Relaxed crystal structures

ErNiIn2 (Cmcm), relaxed in r2SCAN:
{"group": "Cmcm", "cell": {"a": 4.266, "b": 10.338, "c": 7.313}, "sites": [["Er", "4c", 0, 0.4321, 0.25], ["Ni", "4c", 0, 0.7138, 0.25], ["In", "8f", 0, 0.1433, 0.0495]]}

ErNiSb (P4/nmm), relaxed in r2SCAN:
{"group": "P4/nmm", "origin": 2, "cell": {"a": 4.332, "c": 6.505}, "sites": [["Ni", "2a", 0.75, 0.25, 0], ["Er", "2c", 0.25, 0.25, 0.7132], ["Sb", "2c", 0.25, 0.25, 0.2324]]}

Er2NiBi2 (P-4m2), relaxed in r2SCAN:
{"group": "P-4m2", "cell": {"a": 4.47, "c": 6.379}, "sites": [["Ni", "1a", 0, 0, 0], ["Er", "2g", 0, 0.5, 0.2585], ["Bi", "2g", 0, 0.5, 0.7546]]}

Er2NiTe2 (P-4m2), relaxed in r2SCAN:
{"group": "P-4m2", "cell": {"a": 4.243, "c": 6.491}, "sites": [["Ni", "1a", 0, 0, 0], ["Er", "2g", 0, 0.5, 0.3101], ["Te", "2g", 0, 0.5, 0.7816]]}

Er2NiBi2 (R3m), relaxed in PBEsol:
{"group": "R3m", "cell": {"a": 4.456, "c": 21.609}, "sites": [["Er", "3a", 0, 0, 0], ["Er", "3a", 0, 0, 0.5072], ["Ni", "3a", 0, 0, 0.1259], ["Bi", "3a", 0, 0, 0.2542], ["Bi", "3a", 0, 0, 0.7526]]}

ErNiBi2 (P4/nmm), relaxed in r2SCAN:
{"group": "P4/nmm", "origin": 2, "cell": {"a": 4.513, "c": 9.25}, "sites": [["Er", "2c", 0.25, 0.25, 0.2755], ["Ni", "2b", 0.75, 0.25, 0.5], ["Bi", "2a", 0.75, 0.25, 0], ["Bi", "2c", 0.25, 0.25, 0.6488]]}

ErNiGe2 (Cmcm), relaxed in PBEsol:
{"group": "Cmcm", "cell": {"a": 3.985, "b": 16.595, "c": 4.095}, "sites": [["Er", "4c", 0, 0.1079, 0.25], ["Ni", "4c", 0, 0.323, 0.25], ["Ge", "4c", 0, 0.4591, 0.25], ["Ge", "4c", 0, 0.7483, 0.25]]}

ErNiPb (F-43m), relaxed in PBEsol:
{"group": "F-43m", "cell": {"a": 6.366}, "sites": [["Er", "4a", 0, 0, 0], ["Pb", "4b", 0.5, 0.5, 0.5], ["Ni", "4c", 0.25, 0.25, 0.25]]}

Er2NiSb2 (R3m), relaxed in PBEsol:
{"group": "R3m", "cell": {"a": 4.362, "c": 21.265}, "sites": [["Er", "3a", 0, 0, 0], ["Er", "3a", 0, 0, 0.5091], ["Ni", "3a", 0, 0, 0.1262], ["Sb", "3a", 0, 0, 0.2541], ["Sb", "3a", 0, 0, 0.755]]}

Er3Ni2Bi3 (Imm2), relaxed in PBEsol:
{"group": "Imm2", "cell": {"a": 4.462, "b": 13.347, "c": 6.313}, "sites": [["Ni", "4d", 0, 0.3327, 0], ["Er", "2b", 0, 0.5, 0.262], ["Er", "4d", 0, 0.1612, 0.2391], ["Bi", "2b", 0, 0.5, 0.7572], ["Bi", "4d", 0, 0.1684, 0.7429]]}

Er3Ni2Bi3 (Imm2), relaxed in r2SCAN:
{"group": "Imm2", "cell": {"a": 4.501, "b": 13.462, "c": 6.368}, "sites": [["Ni", "4d", 0, 0.3325, 0], ["Er", "2b", 0, 0.5, 0.259], ["Er", "4d", 0, 0.1614, 0.2397], ["Bi", "2b", 0, 0.5, 0.7558], ["Bi", "4d", 0, 0.1685, 0.7427]]}
